Relaxed surfaces of TeCrFeO6 (P42nm)

Miller indices refer to the conventional cell with roughly a = 4.6 Å, c = 9.1 Å. A slab's termination, or an adsorbate's site, needn't be the most stable one. Unless it was free, the lattice is the bulk crystal's, which may come from another functional.

A (110) slab with O added as an adsorbate (6 Cr, 6 Fe, 37 O and 6 Te atoms, net moment 14 μB), relaxed in r2SCAN+U with the first 18 atoms held:
55
Lattice="6.4937 0 0 0 9.0662 0 0 0 23.3975" pbc="T T F"
O 6.492 3.105 5.918
O -0.001 6.043 5.95
O 6.466 8.908 6.055
Fe 6.485 1.546 7.109
O 1.99 4.52 7.094
O 4.49 4.517 7.079
Te 6.485 4.546 7.105
Cr 6.489 7.575 7.121
O 1.998 1.575 7.17
O 4.48 1.579 7.158
O 1.962 7.507 7.189
O 4.521 7.504 7.184
Te 3.241 9.046 7.185
Cr 3.235 3.018 7.31
Fe 3.24 5.98 7.326
O 6.48 6.005 8.428
O 6.488 0.014 8.532
O 6.488 3.14 8.469
O 3.243 9.044 9.085
O 3.239 3.134 9.211
O 3.239 6 9.251
Fe 3.24 1.52 10.332
Te 6.488 0.011 10.441
O 1.245 1.501 10.437
O 5.235 1.5 10.433
Cr 6.486 3.052 10.447
Cr 3.242 7.545 10.435
O 1.322 4.535 10.487
O 5.155 4.533 10.484
Fe 6.486 6.033 10.455
O 1.265 7.612 10.455
O 5.218 7.612 10.452
Te 3.239 4.575 10.55
O 3.244 0.02 11.675
O 3.243 3.033 11.727
O 3.239 6.048 11.748
O 6.484 0.026 12.371
O 6.482 3.09 12.431
O 6.479 6.026 12.479
Te 3.243 9.03 13.517
Cr 3.24 3.017 13.613
O 1.991 7.629 13.747
O 4.485 7.619 13.748
O 2.029 1.417 13.839
O 4.449 1.423 13.845
Fe 6.488 1.517 13.807
O 1.971 4.467 13.751
O 4.506 4.466 13.778
Te 6.485 4.525 13.769
Cr 6.49 7.592 13.784
Fe 3.234 5.958 14.073
O 0.004 6.033 14.926
O 6.462 8.894 14.876
O 6.492 3.067 14.958
O 3.215 6.106 15.872

A (110) slab with O added as an adsorbate (6 Cr, 6 Fe, 37 O and 6 Te atoms, net moment 14 μB), relaxed in r2SCAN+U with the first 18 atoms held:
55
Lattice="6.4937 0 0 0 9.0662 0 0 0 23.3975" pbc="T T F"
O 6.492 3.105 5.918
O -0.001 6.043 5.95
O 6.466 8.908 6.055
Fe 6.485 1.546 7.109
O 1.99 4.52 7.094
O 4.49 4.517 7.079
Te 6.485 4.546 7.105
Cr 6.489 7.575 7.121
O 1.998 1.575 7.17
O 4.48 1.579 7.158
O 1.962 7.507 7.189
O 4.521 7.504 7.184
Te 3.241 9.046 7.185
Cr 3.235 3.018 7.31
Fe 3.24 5.98 7.326
O 6.48 6.005 8.428
O 6.488 0.014 8.532
O 6.488 3.14 8.469
O 3.242 9.045 9.096
O 3.237 3.102 9.198
O 3.236 6.024 9.262
Te 6.485 0.021 10.442
O 1.243 1.507 10.434
Fe 3.238 1.483 10.401
O 5.233 1.507 10.425
Cr 6.484 3.057 10.441
Fe 6.485 6.046 10.44
O 5.213 7.619 10.444
O 1.327 4.543 10.46
Te 3.237 4.548 10.492
O 5.147 4.541 10.454
O 1.267 7.621 10.451
Cr 3.241 7.585 10.468
O 3.244 3.047 11.694
O 3.241 6.021 11.742
O 3.251 0.024 11.759
O 6.473 0.031 12.356
O 6.479 3.114 12.411
O 6.473 6.008 12.442
Cr 3.233 3.001 13.574
O 1.946 7.543 13.603
O 4.518 7.52 13.615
O 1.998 1.555 13.732
O 1.975 4.493 13.683
O 4.498 4.488 13.729
Fe 3.229 5.967 13.717
Cr 6.483 7.578 13.738
Te 3.238 9.038 13.656
Fe 6.483 1.54 13.791
O 4.473 1.566 13.773
Te 6.479 4.54 13.75
O 6.456 8.892 14.823
O 0.004 6.039 14.907
O 0.007 3.114 14.955
O 3.197 6.068 15.497

A (110) slab with O added as an adsorbate (6 Cr, 6 Fe, 37 O and 6 Te atoms, net moment 14 μB), relaxed in r2SCAN+U with the first 18 atoms held:
55
Lattice="6.4937 0 0 0 9.0662 0 0 0 23.3975" pbc="T T F"
O 6.492 3.105 5.918
O -0.001 6.043 5.95
O 6.466 8.908 6.055
Fe 6.485 1.546 7.109
O 1.99 4.52 7.094
O 4.49 4.517 7.079
Te 6.485 4.546 7.105
Cr 6.489 7.575 7.121
O 1.998 1.575 7.17
O 4.48 1.579 7.158
O 1.962 7.507 7.189
O 4.521 7.504 7.184
Te 3.241 9.046 7.185
Cr 3.235 3.018 7.31
Fe 3.24 5.98 7.326
O 6.48 6.005 8.428
O 6.488 0.014 8.532
O 6.488 3.14 8.469
O 3.244 9.041 9.085
O 3.241 3.135 9.207
O 3.241 6.002 9.258
Fe 3.241 1.52 10.327
Te 6.489 0.015 10.44
O 1.246 1.504 10.428
O 5.235 1.502 10.43
Cr 6.487 3.052 10.447
O 1.268 7.614 10.449
Cr 3.243 7.551 10.435
O 1.326 4.538 10.485
O 5.154 4.536 10.487
Fe 6.487 6.038 10.456
O 5.217 7.615 10.45
Te 3.24 4.57 10.55
O 3.241 0.028 11.668
O 3.242 3.025 11.719
O 3.24 6.046 11.761
O 6.491 0.028 12.363
O 6.488 3.081 12.427
O 6.483 6.035 12.47
Te 3.244 9.036 13.512
Cr 3.24 3.018 13.606
O 1.969 4.464 13.706
O 4.512 4.461 13.727
O 1.994 7.634 13.728
O 4.488 7.627 13.715
O 2.031 1.419 13.839
O 4.451 1.428 13.838
Fe 6.488 1.52 13.804
Te 6.488 4.528 13.763
Cr 0.002 7.587 13.781
Fe 3.242 5.969 13.936
O 0.002 6.035 14.914
O 6.457 8.896 14.864
O 0 3.071 14.953
O 3.238 6.01 15.543

A (110) slab with O2H added as an adsorbate (6 Cr, 6 Fe, 1 H, 38 O and 6 Te atoms, net moment 15 μB), relaxed in r2SCAN+U with the first 18 atoms held:
57
Lattice="6.4937 0 0 0 9.0662 0 0 0 23.3975" pbc="T T F"
O 6.492 3.105 5.918
O -0.001 6.043 5.95
O 6.466 8.908 6.055
Fe 6.485 1.546 7.109
O 1.99 4.52 7.094
O 4.49 4.517 7.079
Te 6.485 4.546 7.105
Cr 6.489 7.575 7.121
O 1.998 1.575 7.17
O 4.48 1.579 7.158
O 1.962 7.507 7.189
O 4.521 7.504 7.184
Te 3.241 9.046 7.185
Cr 3.235 3.018 7.31
Fe 3.24 5.98 7.326
O 6.48 6.005 8.428
O 6.488 0.014 8.532
O 6.488 3.14 8.469
O 3.257 9.048 9.088
O 3.259 3.128 9.207
O 3.261 5.992 9.256
Te 0.007 0.011 10.439
O 1.256 1.495 10.418
Fe 3.25 1.523 10.35
Cr 0.01 3.047 10.438
Fe 0.006 6.039 10.432
Cr 3.248 7.548 10.428
O 1.277 7.617 10.431
O 5.246 1.493 10.458
O 1.332 4.537 10.467
O 5.172 4.533 10.501
O 5.226 7.62 10.468
Te 3.251 4.557 10.562
O 3.228 0.004 11.71
O 3.222 3.009 11.722
O 3.224 6.07 11.734
O 0.046 0.025 12.381
O 0.066 3.063 12.411
O 0.053 6.086 12.449
O 4.572 4.525 13.438
O 1.969 4.497 13.636
Te 3.261 9.055 13.553
Cr 3.293 3.081 13.688
Te 0.019 4.557 13.681
O 4.484 1.435 13.846
Fe 0.029 1.537 13.79
Cr 0.031 7.605 13.809
O 4.493 7.623 13.834
O 2.059 1.438 13.915
Fe 3.285 5.935 13.946
O 2.037 7.63 13.903
O 6.386 3.142 14.932
O 0.012 6.028 14.895
O 6.449 8.927 14.884
O 3.564 3.728 15.654
O 3.457 5.174 15.728
H 4.525 3.595 15.822

A (110) slab with O2H added as an adsorbate (6 Cr, 6 Fe, 1 H, 38 O and 6 Te atoms, net moment 11 μB), relaxed in r2SCAN+U with the first 18 atoms held:
57
Lattice="6.4937 0 0 0 9.0662 0 0 0 23.3975" pbc="T T F"
O 6.492 3.105 5.918
O -0.001 6.043 5.95
O 6.466 8.908 6.055
Fe 6.485 1.546 7.109
O 1.99 4.52 7.094
O 4.49 4.517 7.079
Te 6.485 4.546 7.105
Cr 6.489 7.575 7.121
O 1.998 1.575 7.17
O 4.48 1.579 7.158
O 1.962 7.507 7.189
O 4.521 7.504 7.184
Te 3.241 9.046 7.185
Cr 3.235 3.018 7.31
Fe 3.24 5.98 7.326
O 6.48 6.005 8.428
O 6.488 0.014 8.532
O 6.488 3.14 8.469
O 3.255 9.051 9.086
O 3.254 3.125 9.209
O 3.256 5.992 9.265
Te 0.005 0.013 10.441
O 1.253 1.497 10.42
Fe 3.249 1.516 10.361
O 5.245 1.494 10.45
Cr 0.007 3.046 10.437
Fe 0.003 6.044 10.425
O 1.276 7.619 10.428
Cr 3.248 7.562 10.425
O 1.333 4.539 10.472
O 5.166 4.537 10.495
O 5.224 7.622 10.456
Te 3.249 4.549 10.563
O 3.232 0.007 11.715
O 3.235 2.999 11.725
O 3.227 6.095 11.736
O 0.033 0.014 12.378
O 0.048 3.06 12.405
O 0.033 6.078 12.434
O 4.541 4.525 13.435
O 1.997 4.516 13.532
Te 3.258 9.015 13.567
Cr 3.274 3.092 13.696
Te 0.013 4.556 13.668
Fe 3.262 5.94 13.72
Fe 0.019 1.516 13.795
O 4.482 7.539 13.777
Cr 0.026 7.572 13.802
O 2.028 7.56 13.843
O 2.047 1.404 13.919
O 4.476 1.408 13.869
O 6.438 3.139 14.91
O 0.01 6.007 14.892
O 6.43 8.893 14.872
O 3.325 5.54 15.482
O 3.4 4.074 15.648
H 4.317 3.987 15.967

A (110) slab with O2H added as an adsorbate (6 Cr, 6 Fe, 1 H, 38 O and 6 Te atoms, net moment 13 μB), relaxed in r2SCAN+U with the first 18 atoms held:
57
Lattice="6.4937 0 0 0 9.0662 0 0 0 23.3975" pbc="T T F"
O 6.492 3.105 5.918
O -0.001 6.043 5.95
O 6.466 8.908 6.055
Fe 6.485 1.546 7.109
O 1.99 4.52 7.094
O 4.49 4.517 7.079
Te 6.485 4.546 7.105
Cr 6.489 7.575 7.121
O 1.998 1.575 7.17
O 4.48 1.579 7.158
O 1.962 7.507 7.189
O 4.521 7.504 7.184
Te 3.241 9.046 7.185
Cr 3.235 3.018 7.31
Fe 3.24 5.98 7.326
O 6.48 6.005 8.428
O 6.488 0.014 8.532
O 6.488 3.14 8.469
O 3.244 9.054 9.1
O 3.24 3.094 9.205
O 3.24 6.023 9.239
Te 6.489 0.011 10.442
Fe 3.243 1.476 10.428
O 5.239 1.498 10.449
Cr 6.488 3.055 10.437
Fe 6.486 6.035 10.43
O 1.246 1.497 10.456
O 1.323 4.539 10.457
O 5.158 4.535 10.452
Te 3.24 4.558 10.485
O 1.267 7.612 10.458
Cr 3.244 7.572 10.466
O 5.219 7.612 10.45
O 3.248 3.068 11.705
O 3.245 6.026 11.691
O 3.255 9.064 11.796
O 6.478 0.002 12.371
O 6.489 3.124 12.422
O 6.471 6.005 12.471
Cr 3.246 3.038 13.588
O 2.004 1.562 13.741
Te 6.49 4.541 13.749
O 4.514 7.433 13.704
O 1.961 7.466 13.665
Cr 6.492 7.573 13.73
Te 3.247 9.057 13.701
Fe 6.492 1.535 13.791
O 4.489 1.57 13.754
O 2.012 4.546 13.756
O 4.487 4.553 13.809
Fe 3.241 6.029 13.754
O 6.477 8.89 14.827
O 0.02 3.127 14.963
O 0.058 6.033 14.961
H 1.192 6.073 15.849
O 3.133 6.106 15.91
O 1.99 6.143 16.551

A (110) slab with O2H added as an adsorbate (6 Cr, 6 Fe, 1 H, 38 O and 6 Te atoms, net moment 17 μB), relaxed in r2SCAN+U with the first 18 atoms held:
57
Lattice="6.4937 0 0 0 9.0662 0 0 0 23.3975" pbc="T T F"
O 6.492 3.105 5.918
O -0.001 6.043 5.95
O 6.466 8.908 6.055
Fe 6.485 1.546 7.109
O 1.99 4.52 7.094
O 4.49 4.517 7.079
Te 6.485 4.546 7.105
Cr 6.489 7.575 7.121
O 1.998 1.575 7.17
O 4.48 1.579 7.158
O 1.962 7.507 7.189
O 4.521 7.504 7.184
Te 3.241 9.046 7.185
Cr 3.235 3.018 7.31
Fe 3.24 5.98 7.326
O 6.48 6.005 8.428
O 6.488 0.014 8.532
O 6.488 3.14 8.469
O 3.247 9.057 9.103
O 3.247 3.085 9.201
O 3.247 6.035 9.243
Te 6.491 0.004 10.443
Cr 6.491 3.047 10.428
O 1.331 4.535 10.436
O 5.158 4.533 10.449
Fe 6.492 6.033 10.438
O 1.27 7.614 10.448
O 1.242 1.493 10.452
Fe 3.241 1.466 10.451
O 5.242 1.491 10.462
Te 3.244 4.555 10.464
Cr 3.244 7.59 10.476
O 5.218 7.615 10.456
O 3.238 3.078 11.694
O 3.242 6.026 11.694
O 3.23 0.01 11.818
O 0.011 3.112 12.401
O 0.012 5.996 12.439
O 0.003 9.056 12.379
Cr 3.239 3.048 13.57
Te 3.234 0.017 13.748
O 1.999 1.617 13.74
O 4.478 1.608 13.732
Te 0 4.554 13.703
Fe 3.254 6.028 13.69
O 1.938 7.542 13.71
O 4.559 7.578 13.687
Fe 6.484 1.589 13.783
O 1.97 4.549 13.794
O 4.522 4.529 13.758
Cr 0.004 7.658 13.818
O 6.413 6.084 14.902
O 0.021 8.971 14.865
O 6.483 3.164 14.952
O 3.327 6.144 15.846
H 5.254 6.083 15.821
O 4.459 6.138 16.51

A (110) slab with O2H added as an adsorbate (6 Cr, 6 Fe, 1 H, 38 O and 6 Te atoms, net moment 15 μB), relaxed in r2SCAN+U with the first 18 atoms held:
57
Lattice="6.4937 0 0 0 9.0662 0 0 0 23.3975" pbc="T T F"
O 6.492 3.105 5.918
O -0.001 6.043 5.95
O 6.466 8.908 6.055
Fe 6.485 1.546 7.109
O 1.99 4.52 7.094
O 4.49 4.517 7.079
Te 6.485 4.546 7.105
Cr 6.489 7.575 7.121
O 1.998 1.575 7.17
O 4.48 1.579 7.158
O 1.962 7.507 7.189
O 4.521 7.504 7.184
Te 3.241 9.046 7.185
Cr 3.235 3.018 7.31
Fe 3.24 5.98 7.326
O 6.48 6.005 8.428
O 6.488 0.014 8.532
O 6.488 3.14 8.469
O 3.235 9.045 9.09
O 3.225 3.118 9.209
O 3.224 6.011 9.254
Te 6.474 0.02 10.436
O 1.235 1.505 10.449
Fe 3.233 1.505 10.366
O 5.229 1.513 10.41
Cr 6.478 3.055 10.446
Fe 6.479 6.036 10.439
O 5.21 7.613 10.44
O 1.32 4.535 10.493
O 5.149 4.53 10.454
Te 3.236 4.561 10.524
O 1.254 7.621 10.462
Cr 3.235 7.564 10.455
O 3.274 0.048 11.699
O 3.249 3.048 11.736
O 3.255 6.02 11.738
O 6.428 0.043 12.359
O 6.439 3.091 12.447
O 6.428 5.983 12.457
O 1.927 7.572 13.39
Cr 3.221 3.005 13.626
O 4.494 7.606 13.628
Te 3.2 9.002 13.571
Cr 6.468 7.564 13.694
O 1.998 1.425 13.811
Fe 6.455 1.491 13.815
O 1.958 4.468 13.81
Te 6.454 4.514 13.791
O 4.418 1.397 13.903
O 4.459 4.487 13.881
Fe 3.184 6.013 13.881
O 6.489 6.046 14.902
O 0.13 8.827 14.856
O 6.468 3.05 14.974
O 3.016 6.823 15.688
O 2.852 8.251 15.696
H 1.869 8.352 15.78

A (110) slab with O2H added as an adsorbate (6 Cr, 6 Fe, 1 H, 38 O and 6 Te atoms, net moment 17 μB), relaxed in r2SCAN+U with the first 18 atoms held:
57
Lattice="6.4937 0 0 0 9.0662 0 0 0 23.3975" pbc="T T F"
O 6.492 3.105 5.918
O -0.001 6.043 5.95
O 6.466 8.908 6.055
Fe 6.485 1.546 7.109
O 1.99 4.52 7.094
O 4.49 4.517 7.079
Te 6.485 4.546 7.105
Cr 6.489 7.575 7.121
O 1.998 1.575 7.17
O 4.48 1.579 7.158
O 1.962 7.507 7.189
O 4.521 7.504 7.184
Te 3.241 9.046 7.185
Cr 3.235 3.018 7.31
Fe 3.24 5.98 7.326
O 6.48 6.005 8.428
O 6.488 0.014 8.532
O 6.488 3.14 8.469
O 3.248 9.051 9.099
O 3.249 3.095 9.202
O 3.249 6.025 9.244
Te 0 0.015 10.442
O 1.247 1.502 10.433
Fe 3.242 1.476 10.425
O 5.24 1.499 10.45
Cr 6.491 3.054 10.436
O 1.329 4.541 10.447
Fe 6.492 6.038 10.439
O 5.159 4.538 10.466
Te 3.243 4.554 10.48
O 1.27 7.613 10.451
Cr 3.245 7.578 10.466
O 5.222 7.616 10.465
O 3.231 3.066 11.701
O 3.238 6.021 11.702
O 3.229 0.01 11.782
O 0.017 0.026 12.368
O 0.017 3.111 12.413
O 0.013 5.999 12.479
Cr 3.236 3.015 13.582
O 4.55 7.543 13.619
O 1.999 1.573 13.747
O 4.482 1.578 13.728
Te 6.492 4.517 13.745
Fe 3.255 5.987 13.725
O 1.949 7.527 13.683
Cr 6.49 7.616 13.728
Te 3.243 9.05 13.689
Fe 6.487 1.541 13.802
O 1.973 4.515 13.808
O 4.516 4.489 13.761
O 6.466 8.908 14.844
O 6.481 3.112 14.975
O 6.419 6.031 14.954
O 3.381 6.146 15.838
H 5.384 6.074 15.762
O 4.519 6.157 16.484

A (110) slab with O2H added as an adsorbate (6 Cr, 6 Fe, 1 H, 38 O and 6 Te atoms, net moment 13 μB), relaxed in r2SCAN+U with the first 18 atoms held:
57
Lattice="6.4937 0 0 0 9.0662 0 0 0 23.3975" pbc="T T F"
O 6.492 3.105 5.918
O -0.001 6.043 5.95
O 6.466 8.908 6.055
Fe 6.485 1.546 7.109
O 1.99 4.52 7.094
O 4.49 4.517 7.079
Te 6.485 4.546 7.105
Cr 6.489 7.575 7.121
O 1.998 1.575 7.17
O 4.48 1.579 7.158
O 1.962 7.507 7.189
O 4.521 7.504 7.184
Te 3.241 9.046 7.185
Cr 3.235 3.018 7.31
Fe 3.24 5.98 7.326
O 6.48 6.005 8.428
O 6.488 0.014 8.532
O 6.488 3.14 8.469
O 3.239 9.062 9.11
O 3.234 3.066 9.197
O 3.232 6.039 9.233
Te 6.483 0.014 10.446
O 5.232 1.497 10.443
Cr 6.481 3.051 10.421
O 1.321 4.542 10.448
Te 3.237 4.538 10.427
O 5.152 4.541 10.43
Fe 6.483 6.037 10.438
Fe 3.236 1.44 10.513
O 1.238 1.497 10.458
O 1.261 7.615 10.471
Cr 3.239 7.605 10.481
O 5.215 7.612 10.46
O 3.248 6.016 11.646
O 3.249 3.101 11.691
O 3.247 9.057 11.866
O 6.464 0.018 12.374
O 6.456 3.111 12.397
O 6.468 5.973 12.503
Fe 3.216 6.062 13.546
Cr 3.227 3.064 13.574
O 1.884 7.475 13.64
O 1.972 1.617 13.698
O 4.475 1.611 13.737
Te 6.476 4.491 13.711
O 4.563 7.462 13.707
Cr 6.475 7.647 13.731
Te 3.216 0.039 13.85
Fe 6.469 1.538 13.798
O 1.949 4.56 13.798
O 4.5 4.569 13.872
O 6.484 8.938 14.862
O 6.483 3.141 14.986
O 0.057 6.035 15.037
H 5.83 5.978 15.678
O 3.044 6.17 16.275
O 4.051 6.101 16.936

A (110) slab (6 Cr, 6 Fe, 36 O and 6 Te atoms, net moment 16 μB), relaxed in r2SCAN+U with the first 18 atoms held:
54
Lattice="6.4937 0 0 0 9.0662 0 0 0 23.3975" pbc="T T F"
O 6.492 3.105 5.918
O -0.001 6.043 5.95
O 6.466 8.908 6.055
Fe 6.485 1.546 7.109
O 1.99 4.52 7.094
O 4.49 4.517 7.079
Te 6.485 4.546 7.105
Cr 6.489 7.575 7.121
O 1.998 1.575 7.17
O 4.48 1.579 7.158
O 1.962 7.507 7.189
O 4.521 7.504 7.184
Te 3.241 9.046 7.185
Cr 3.235 3.018 7.31
Fe 3.24 5.98 7.326
O 6.48 6.005 8.428
O 6.488 0.014 8.532
O 6.488 3.14 8.469
O 3.244 9.056 9.101
O 3.241 3.075 9.197
O 3.241 6.022 9.236
Te 6.489 0.017 10.45
O 1.246 1.506 10.449
Cr 6.487 3.058 10.45
O 1.33 4.542 10.449
Te 3.24 4.535 10.449
O 5.149 4.539 10.45
Fe 6.487 6.043 10.449
O 1.27 7.616 10.449
Cr 3.243 7.587 10.45
O 5.215 7.616 10.45
Fe 3.24 1.465 10.45
O 5.235 1.504 10.45
O 3.24 3.075 11.702
O 3.24 6.022 11.663
O 3.244 9.055 11.799
O 6.491 0.014 12.367
O 6.488 3.14 12.43
O 6.48 6.004 12.47
Cr 3.235 3.019 13.589
Fe 3.24 5.98 13.573
O 2 1.574 13.731
O 4.481 1.581 13.74
O 1.961 7.508 13.713
O 4.521 7.502 13.715
Te 3.245 9.046 13.715
Fe 6.487 1.546 13.788
O 1.99 4.52 13.803
O 4.489 4.517 13.821
Te 6.484 4.547 13.793
Cr 6.491 7.575 13.78
O 6.459 8.909 14.844
O 0.001 6.043 14.95
O 0 3.105 14.98
